Relaxed surfaces of Ni13Si2Ir8B6 (Fm-3m)

Miller indices refer to the conventional cell with roughly a = 10.8 Å. A slab's termination, or an adsorbate's site, needn't be the most stable one. Unless it was free, the lattice is the bulk crystal's, which may come from another functional.

A (111) slab (12 B, 16 Ir, 26 Ni and 4 Si atoms, net moment 11.8 μB), relaxed in r2SCAN with the first 29 atoms held:
58
Lattice="7.6327 0 0 -3.8164 6.6101 0 0 0 25.9968" pbc="T T F"
Ir 3.816 2.203 6.576
Ni -1.281 2.239 6.678
Ni 1.281 2.239 6.678
Ni -2.518 4.381 6.678
Ni 0 4.407 6.699
Ni 2.518 4.381 6.678
Ni -1.237 6.6 6.678
Ni 1.237 6.6 6.678
Ir 0 0 7.248
B 0 2.018 8.306
B -2.068 5.601 8.306
B 2.068 5.601 8.306
Ni -1.266 3.676 8.723
Ni 1.266 3.676 8.723
Ni 0 5.869 8.723
Si 3.816 2.203 8.812
Ir 1.823 1.052 9.004
Ir 5.81 1.052 9.004
Ir 3.816 4.505 9.004
Ir 0 2.211 10.578
Ir -1.901 5.504 10.578
Ir 1.901 5.504 10.578
Ni 3.816 0.75 10.857
Ni 2.558 2.93 10.857
Ni 5.075 2.93 10.857
B 1.753 1.012 11.228
B 5.879 1.012 11.228
B 3.816 4.586 11.228
Si 0 4.407 11.355
Ir 0 0 12.125
Ni 2.563 0.023 12.911
Ni 5.07 0.023 12.911
Ni 1.301 2.208 12.911
Ni 3.816 2.203 12.903
Ni 6.331 2.208 12.911
Ni 2.555 4.379 12.911
Ni 5.078 4.379 12.911
Ir 0 4.407 13.686
Si 0 0 14.428
B -1.737 3.404 14.67
B 1.737 3.404 14.67
B 0 6.413 14.67
Ni 2.581 1.49 14.96
Ni 5.052 1.49 14.96
Ni 3.816 3.63 14.96
Ir 0 2.175 15.216
Ir -1.933 5.523 15.216
Ir 1.933 5.523 15.216
Ir -1.777 3.381 16.894
Ir 1.777 3.381 16.894
Ir 0 6.459 16.894
Ni 1.278 0.738 17.057
Ni 6.355 0.738 17.057
Si 3.816 2.203 17.059
Ni 3.816 5.135 17.057
B 0 2.314 17.348
B -1.812 5.453 17.348
B 1.812 5.453 17.348

A (111) slab (12 B, 16 Ir, 26 Ni and 4 Si atoms, net moment 11.9 μB), relaxed in r2SCAN with the first 29 atoms held:
58
Lattice="7.6327 0 0 -3.8164 6.6101 0 0 0 25.9968" pbc="T T F"
B 0 2.313 6.146
B -1.813 5.454 6.146
B 1.813 5.454 6.146
Ni 1.277 0.737 6.438
Ni 6.356 0.737 6.438
Si 3.816 2.203 6.439
Ni 3.816 5.135 6.438
Ir -1.777 3.381 6.6
Ir 1.777 3.381 6.6
Ir 0 6.459 6.6
Ir 0 2.178 8.279
Ir -1.93 5.521 8.279
Ir 1.93 5.521 8.279
Ni 2.58 1.49 8.534
Ni 5.052 1.49 8.534
Ni 3.816 3.63 8.534
B -1.738 3.403 8.828
B 1.738 3.403 8.828
B 0 6.413 8.828
Si 0 0 9.054
Ir 0 4.407 9.813
Ni 2.558 0.023 10.584
Ni 5.075 0.023 10.584
Ni 1.299 2.203 10.584
Ni 3.816 2.203 10.584
Ni 6.334 2.203 10.584
Ni 2.558 4.383 10.584
Ni 5.075 4.383 10.584
Ir 0 0 11.355
Si 0 4.407 12.123
B 1.744 1.007 12.263
B 5.889 1.007 12.263
B 3.816 4.597 12.263
Ni 3.816 0.752 12.655
Ni 2.559 2.929 12.655
Ni 5.074 2.929 12.655
Ir 0 2.231 12.906
Ir -1.884 5.495 12.906
Ir 1.884 5.495 12.906
Ir 1.819 1.05 14.482
Ir 5.814 1.05 14.482
Ir 3.816 4.51 14.482
Si 3.816 2.203 14.689
Ni -1.266 3.676 14.773
Ni 1.266 3.676 14.773
Ni 0 5.869 14.773
B 0 2.018 15.185
B -2.069 5.601 15.185
B 2.069 5.601 15.185
Ir 0 0 16.24
Ni -1.281 2.238 16.812
Ni 1.281 2.238 16.812
Ni -2.519 4.382 16.812
Ni 0 4.407 16.794
Ni 2.519 4.382 16.812
Ni -1.238 6.601 16.812
Ni 1.238 6.601 16.812
Ir 3.816 2.203 16.924

A (111) slab with H2O added as an adsorbate (12 B, 2 H, 16 Ir, 26 Ni, 1 O and 4 Si atoms, net moment 11.7 μB), relaxed in r2SCAN with the first 29 atoms held:
61
Lattice="7.6327 0 0 -3.8164 6.6101 0 0 0 25.9968" pbc="T T F"
B 0 2.313 6.146
B -1.813 5.454 6.146
B 1.813 5.454 6.146
Ni 1.277 0.737 6.438
Ni 6.356 0.737 6.438
Si 3.816 2.203 6.439
Ni 3.816 5.135 6.438
Ir -1.777 3.381 6.6
Ir 1.777 3.381 6.6
Ir 0 6.459 6.6
Ir 0 2.178 8.279
Ir -1.93 5.521 8.279
Ir 1.93 5.521 8.279
Ni 2.58 1.49 8.534
Ni 5.052 1.49 8.534
Ni 3.816 3.63 8.534
B -1.738 3.403 8.828
B 1.738 3.403 8.828
B 0 6.413 8.828
Si 0 0 9.054
Ir 0 4.407 9.813
Ni 2.558 0.023 10.584
Ni 5.075 0.023 10.584
Ni 1.299 2.203 10.584
Ni 3.816 2.203 10.584
Ni 6.334 2.203 10.584
Ni 2.558 4.383 10.584
Ni 5.075 4.383 10.584
Ir 0 0 11.355
Si -0.004 4.41 12.121
B 1.742 1.007 12.27
B 5.891 1.005 12.262
B 3.816 4.596 12.265
Ni 3.815 0.751 12.653
Ni 2.556 2.928 12.655
Ni 5.075 2.929 12.65
Ir 0.003 2.235 12.905
Ir -1.887 5.499 12.91
Ir 1.884 5.491 12.907
Ir 5.819 1.05 14.472
Ir 1.813 1.061 14.494
Ir 3.818 4.499 14.481
Si 3.819 2.195 14.663
Ni -1.262 3.678 14.768
Ni 1.268 3.659 14.803
Ni 0.009 5.869 14.762
B 0.009 2.019 15.21
B -2.072 5.607 15.181
B 2.07 5.597 15.185
Ir 3.804 6.604 16.228
Ni 6.314 2.246 16.789
Ni -2.52 4.393 16.812
Ni -0.02 4.433 16.786
Ni 2.522 4.392 16.817
Ni -1.226 6.592 16.795
Ni 1.234 6.605 16.808
Ni 1.241 2.242 16.919
Ir 3.818 2.21 16.9
H 0.602 1.057 18.929
O 1.038 1.924 18.981
H 1.949 1.735 19.25

A (111) slab with NH3 added as an adsorbate (12 B, 3 H, 16 Ir, 1 N, 26 Ni and 4 Si atoms, net moment 11.5 μB), relaxed in r2SCAN with the first 29 atoms held:
62
Lattice="7.6327 0 0 -3.8164 6.6101 0 0 0 25.9968" pbc="T T F"
B 0 2.313 6.146
B -1.813 5.454 6.146
B 1.813 5.454 6.146
Ni 1.277 0.737 6.438
Ni 6.356 0.737 6.438
Si 3.816 2.203 6.439
Ni 3.816 5.135 6.438
Ir -1.777 3.381 6.6
Ir 1.777 3.381 6.6
Ir 0 6.459 6.6
Ir 0 2.178 8.279
Ir -1.93 5.521 8.279
Ir 1.93 5.521 8.279
Ni 2.58 1.49 8.534
Ni 5.052 1.49 8.534
Ni 3.816 3.63 8.534
B -1.738 3.403 8.828
B 1.738 3.403 8.828
B 0 6.413 8.828
Si 0 0 9.054
Ir 0 4.407 9.813
Ni 2.558 0.023 10.584
Ni 5.075 0.023 10.584
Ni 1.299 2.203 10.584
Ni 3.816 2.203 10.584
Ni 6.334 2.203 10.584
Ni 2.558 4.383 10.584
Ni 5.075 4.383 10.584
Ir 0 0 11.355
Si 0.005 4.396 12.122
B 1.745 1.006 12.263
B 5.889 1.005 12.272
B 3.817 4.6 12.26
Ni 2.556 2.931 12.65
Ni 3.82 0.751 12.657
Ni 5.075 2.926 12.654
Ir -0.006 2.22 12.914
Ir -1.878 5.495 12.902
Ir 1.881 5.5 12.906
Ir 5.803 1.037 14.512
Ir 1.829 1.055 14.479
Ir 3.816 4.52 14.468
Si 3.818 2.215 14.657
Ni -1.271 3.682 14.755
Ni 1.265 3.677 14.759
Ni 0.017 5.877 14.798
B -0.001 2.012 15.183
B -2.058 5.602 15.181
B 2.062 5.608 15.217
Ir -3.791 6.6 16.233
Ni 1.285 2.229 16.807
Ni -1.263 2.254 16.801
Ni 2.546 4.331 16.776
Ni -2.512 4.374 16.803
Ni -0.004 4.364 16.764
Ni -1.24 6.593 16.81
Ir 3.828 2.193 16.895
Ni 1.27 6.558 16.953
N 1.511 6.47 18.941
H 2.513 6.478 19.115
H 4.912 0.673 19.384
H 1.116 5.632 19.354

A (111) slab with NH3 added as an adsorbate (12 B, 3 H, 16 Ir, 1 N, 26 Ni and 4 Si atoms, net moment 12.4 μB), relaxed in r2SCAN with the first 29 atoms held:
62
Lattice="7.6327 0 0 -3.8164 6.6101 0 0 0 25.9968" pbc="T T F"
Ir 3.816 2.203 6.576
Ni -1.281 2.239 6.678
Ni 1.281 2.239 6.678
Ni -2.518 4.381 6.678
Ni 0 4.407 6.699
Ni 2.518 4.381 6.678
Ni -1.237 6.6 6.678
Ni 1.237 6.6 6.678
Ir 0 0 7.248
B 0 2.018 8.306
B -2.068 5.601 8.306
B 2.068 5.601 8.306
Ni -1.266 3.676 8.723
Ni 1.266 3.676 8.723
Ni 0 5.869 8.723
Si 3.816 2.203 8.812
Ir 1.823 1.052 9.004
Ir 5.81 1.052 9.004
Ir 3.816 4.505 9.004
Ir 0 2.211 10.578
Ir -1.901 5.504 10.578
Ir 1.901 5.504 10.578
Ni 3.816 0.75 10.857
Ni 2.558 2.93 10.857
Ni 5.075 2.93 10.857
B 1.753 1.012 11.228
B 5.879 1.012 11.228
B 3.816 4.586 11.228
Si 0 4.407 11.355
Ir 0 0 12.123
Ni 2.562 0.023 12.909
Ni 5.071 0.023 12.909
Ni 1.301 2.207 12.909
Ni 3.816 2.203 12.914
Ni 6.332 2.207 12.909
Ni 2.555 4.38 12.909
Ni 5.077 4.38 12.909
Ir 0 4.407 13.694
Si 0 0 14.423
B -1.742 3.401 14.657
B 1.742 3.401 14.657
B 0 6.419 14.657
Ni 2.58 1.489 14.956
Ni 5.053 1.489 14.956
Ni 3.816 3.631 14.956
Ir 0 2.171 15.215
Ir -1.937 5.525 15.215
Ir 1.937 5.525 15.215
Ir -1.786 3.376 16.881
Ir 1.786 3.376 16.881
Ir 0 6.469 16.881
Ni 1.283 0.741 17.058
Ni 6.35 0.741 17.058
Ni 3.816 5.129 17.058
Si 3.816 2.203 17.295
B 0 2.322 17.352
B -1.806 5.449 17.352
B 1.806 5.449 17.352
N 3.816 2.203 19.286
H 2.984 1.723 19.62
H 4.649 1.723 19.62
H 3.816 3.165 19.62

A (111) slab with NH3 added as an adsorbate (12 B, 3 H, 16 Ir, 1 N, 26 Ni and 4 Si atoms, net moment 12.9 μB), relaxed in r2SCAN with the first 29 atoms held:
62
Lattice="7.6327 0 0 -3.8164 6.6101 0 0 0 25.9968" pbc="T T F"
Ir 3.816 2.203 6.576
Ni -1.281 2.239 6.678
Ni 1.281 2.239 6.678
Ni -2.518 4.381 6.678
Ni 0 4.407 6.699
Ni 2.518 4.381 6.678
Ni -1.237 6.6 6.678
Ni 1.237 6.6 6.678
Ir 0 0 7.248
B 0 2.018 8.306
B -2.068 5.601 8.306
B 2.068 5.601 8.306
Ni -1.266 3.676 8.723
Ni 1.266 3.676 8.723
Ni 0 5.869 8.723
Si 3.816 2.203 8.812
Ir 1.823 1.052 9.004
Ir 5.81 1.052 9.004
Ir 3.816 4.505 9.004
Ir 0 2.211 10.578
Ir -1.901 5.504 10.578
Ir 1.901 5.504 10.578
Ni 3.816 0.75 10.857
Ni 2.558 2.93 10.857
Ni 5.075 2.93 10.857
B 1.753 1.012 11.228
B 5.879 1.012 11.228
B 3.816 4.586 11.228
Si 0 4.407 11.355
Ir 0.002 0.001 12.143
Ni 2.563 0.02 12.915
Ni 5.074 0.035 12.91
Ni 1.299 2.21 12.915
Ni 3.824 2.208 12.913
Ni 6.337 2.215 12.908
Ni 2.567 4.377 12.91
Ni 5.087 4.381 12.908
Ir 0.021 4.419 13.68
Si 0.065 0.038 14.455
B -1.733 3.406 14.629
B 1.755 3.415 14.662
B 0.019 6.423 14.662
Ni 2.575 1.487 14.944
Ni 5.067 1.51 14.988
Ni 3.841 3.633 14.988
Ir -0.016 2.226 15.237
Ir -1.896 5.483 15.237
Ir 1.962 5.539 15.193
Ir 1.811 3.418 16.897
Ir 0.05 6.47 16.897
Ni 6.407 0.735 17.04
Ni 1.325 0.765 17.048
Si 3.825 2.208 16.969
Ni 3.84 5.181 17.04
Ir -1.743 3.4 17.103
B 0.077 2.297 17.336
B -1.789 5.529 17.336
B 1.852 5.476 17.357
N -1.728 3.409 19.274
H 5.92 2.461 19.631
H -0.892 3.892 19.586
H 5.091 3.896 19.631
